Relaxed structures from a DFT study of B2H6 adsorbed on Si(111), with one H on each top Si atom

They can include metastable forms and reference structures, such as a clean host or a free molecule. Learned potentials proposed many of the starting structures, and made any amorphous part.

A slab (B2H24Si54), relaxed in r2SCAN+rVV10 with the first 27 atoms held:
80
Lattice="11.531 0 0 -5.7655 9.9862 0 0 0 31" pbc="T T F"
H 1.922 1.11 5
H 5.766 1.11 5
H 9.609 1.11 5
H 0 4.438 5
H 3.844 4.438 5
H 7.687 4.438 5
H -1.922 7.767 5
H 1.922 7.767 5
H 5.766 7.767 5
Si 1.922 1.11 6.496
Si 5.766 1.11 6.496
Si 9.609 1.11 6.496
Si 0 4.438 6.496
Si 3.844 4.438 6.496
Si 7.687 4.438 6.496
Si -1.922 7.767 6.496
Si 1.922 7.767 6.496
Si 5.766 7.767 6.496
Si 0 0 7.28
Si 3.844 0 7.28
Si 7.687 0 7.28
Si -1.922 3.329 7.28
Si 1.922 3.329 7.28
Si 5.766 3.329 7.28
Si -3.844 6.657 7.28
Si 0 6.657 7.28
Si 3.844 6.657 7.28
Si 0 0.001 9.629
Si 3.845 -0.001 9.629
Si 7.688 0 9.629
Si -1.921 3.328 9.629
Si 1.922 3.329 9.63
Si 5.767 3.328 9.629
Si -3.844 6.657 9.626
Si 0.001 6.657 9.629
Si 3.843 6.657 9.629
Si 0.001 2.219 10.42
Si 3.845 2.219 10.414
Si 7.689 2.218 10.417
Si -1.922 5.548 10.411
Si 1.923 5.547 10.42
Si 5.766 5.548 10.413
Si -3.843 8.876 10.412
Si 0.001 8.876 10.417
Si 3.844 8.876 10.417
Si 0 2.22 12.774
Si 3.847 2.218 12.766
Si 7.69 2.218 12.769
Si -1.924 5.549 12.759
Si 1.921 5.548 12.773
Si 5.769 5.549 12.763
Si -3.842 8.873 12.762
Si 0.002 8.875 12.769
Si 3.845 8.876 12.769
Si 1.925 1.105 13.523
Si 5.768 1.108 13.53
Si 9.61 1.108 13.534
Si -0.005 4.442 13.528
Si 3.849 4.438 13.523
Si 7.69 4.438 13.528
Si -1.92 7.766 13.528
Si 1.924 7.767 13.534
Si 5.767 7.766 13.529
H 1.935 1.084 15.018
H 5.765 1.11 15.026
H 9.608 1.106 15.03
H 3.87 4.439 15.019
H 7.691 4.442 15.024
H -0.026 4.455 15.021
H -1.923 7.763 15.023
H 1.924 7.769 15.029
H 5.771 7.765 15.025
H 2.216 3.14 16.512
H 0.288 2.575 16.845
H 1.768 5.094 16.863
B 1.358 2.621 17.362
B 2.246 4.132 17.373
H 1.846 1.666 17.875
H 3.315 4.165 17.891
H 1.377 3.621 18.216

A slab (B2H24Si54), relaxed in r2SCAN+rVV10 with the first 27 atoms held:
80
Lattice="11.531 0 0 -5.7655 9.9862 0 0 0 31" pbc="T T F"
H 1.922 1.11 5
H 5.766 1.11 5
H 9.609 1.11 5
H 0 4.438 5
H 3.844 4.438 5
H 7.687 4.438 5
H -1.922 7.767 5
H 1.922 7.767 5
H 5.766 7.767 5
Si 1.922 1.11 6.496
Si 5.766 1.11 6.496
Si 9.609 1.11 6.496
Si 0 4.438 6.496
Si 3.844 4.438 6.496
Si 7.687 4.438 6.496
Si -1.922 7.767 6.496
Si 1.922 7.767 6.496
Si 5.766 7.767 6.496
Si 0 0 7.28
Si 3.844 0 7.28
Si 7.687 0 7.28
Si -1.922 3.329 7.28
Si 1.922 3.329 7.28
Si 5.766 3.329 7.28
Si -3.844 6.657 7.28
Si 0 6.657 7.28
Si 3.844 6.657 7.28
Si 0 0.001 9.629
Si 3.844 0.001 9.629
Si -1.921 3.328 9.629
Si 1.922 3.329 9.629
Si 5.766 3.33 9.63
Si -3.843 6.658 9.63
Si 0.001 6.657 9.629
Si 3.845 6.657 9.629
Si 1.92 9.985 9.627
Si 0.001 2.219 10.416
Si 3.845 2.219 10.417
Si 7.688 2.217 10.412
Si -1.92 5.548 10.415
Si 1.923 5.548 10.418
Si 5.767 5.548 10.42
Si -3.842 8.877 10.415
Si 0 8.876 10.418
Si 3.843 8.877 10.411
Si 0.001 2.219 12.768
Si 3.845 2.22 12.769
Si 7.688 2.214 12.761
Si -1.918 5.548 12.766
Si 1.924 5.548 12.77
Si 5.767 5.549 12.774
Si -3.842 8.878 12.765
Si -0.001 8.875 12.771
Si 3.839 8.879 12.759
Si 1.924 1.11 13.531
Si 5.767 1.109 13.53
Si 9.61 1.109 13.527
Si 0.002 4.438 13.531
Si 3.845 4.438 13.534
Si 7.693 4.431 13.521
Si -1.923 7.765 13.532
Si 1.923 7.767 13.531
Si 5.763 7.775 13.52
H 1.924 1.106 15.027
H 5.772 1.112 15.026
H 9.606 1.105 15.023
H 0 4.438 15.027
H 3.845 4.436 15.03
H 7.708 4.41 15.016
H -1.928 7.762 15.028
H 1.93 7.769 15.026
H 5.75 7.8 15.013
H 6.561 6.005 16.532
H 4.745 6.251 17.419
H -4.252 7.676 17.445
B 5.756 5.63 17.499
B 7.284 6.489 17.515
H 5.761 4.443 17.563
H -3.237 5.868 17.589
H 6.479 6.114 18.484

A slab (B2H24Si54), relaxed in r2SCAN+rVV10 with the first 27 atoms held:
80
Lattice="11.531 0 0 -5.7655 9.9862 0 0 0 31" pbc="T T F"
H 1.922 1.11 5
H 5.766 1.11 5
H 9.609 1.11 5
H 0 4.438 5
H 3.844 4.438 5
H 7.687 4.438 5
H -1.922 7.767 5
H 1.922 7.767 5
H 5.766 7.767 5
Si 1.922 1.11 6.496
Si 5.766 1.11 6.496
Si 9.609 1.11 6.496
Si 0 4.438 6.496
Si 3.844 4.438 6.496
Si 7.687 4.438 6.496
Si -1.922 7.767 6.496
Si 1.922 7.767 6.496
Si 5.766 7.767 6.496
Si 0 0 7.28
Si 3.844 0 7.28
Si 7.687 0 7.28
Si -1.922 3.329 7.28
Si 1.922 3.329 7.28
Si 5.766 3.329 7.28
Si -3.844 6.657 7.28
Si 0 6.657 7.28
Si 3.844 6.657 7.28
Si 0 0.001 9.63
Si 3.844 0 9.629
Si 7.687 0 9.629
Si -1.921 3.328 9.63
Si 1.921 3.328 9.63
Si 5.766 3.329 9.629
Si 0 6.657 9.629
Si 3.845 6.656 9.628
Si 7.687 6.656 9.628
Si 0.001 2.219 10.423
Si 3.845 2.219 10.416
Si 7.688 2.219 10.416
Si -1.922 5.548 10.414
Si 1.923 5.548 10.414
Si 5.766 5.547 10.417
Si -3.843 8.875 10.413
Si 0.001 8.876 10.416
Si 3.845 8.875 10.412
Si 0.001 2.221 12.779
Si 3.846 2.22 12.767
Si 7.686 2.22 12.767
Si -1.922 5.548 12.764
Si 1.924 5.548 12.764
Si 5.766 5.546 12.769
Si -3.843 8.873 12.763
Si 0.001 8.876 12.768
Si 3.845 8.873 12.762
Si 1.927 1.104 13.525
Si 5.767 1.108 13.531
Si 9.606 1.104 13.524
Si 0.001 4.446 13.529
Si 3.844 4.438 13.532
Si 7.69 4.438 13.532
Si -1.921 7.766 13.529
Si 1.924 7.766 13.528
Si 5.767 7.766 13.528
H 1.944 1.087 15.021
H 5.767 1.109 15.027
H 9.589 1.085 15.019
H 3.843 4.438 15.027
H 7.691 4.438 15.027
H 0.002 4.469 15.022
H -1.923 7.765 15.024
H 1.927 7.765 15.024
H 5.767 7.772 15.024
H -0.014 1.899 16.476
H -1.474 3.259 16.886
H 1.445 3.252 16.91
B -0.897 2.328 17.35
B 0.856 2.325 17.364
H 1.424 1.39 17.83
H 10.054 1.397 17.806
H -0.027 2.765 18.233
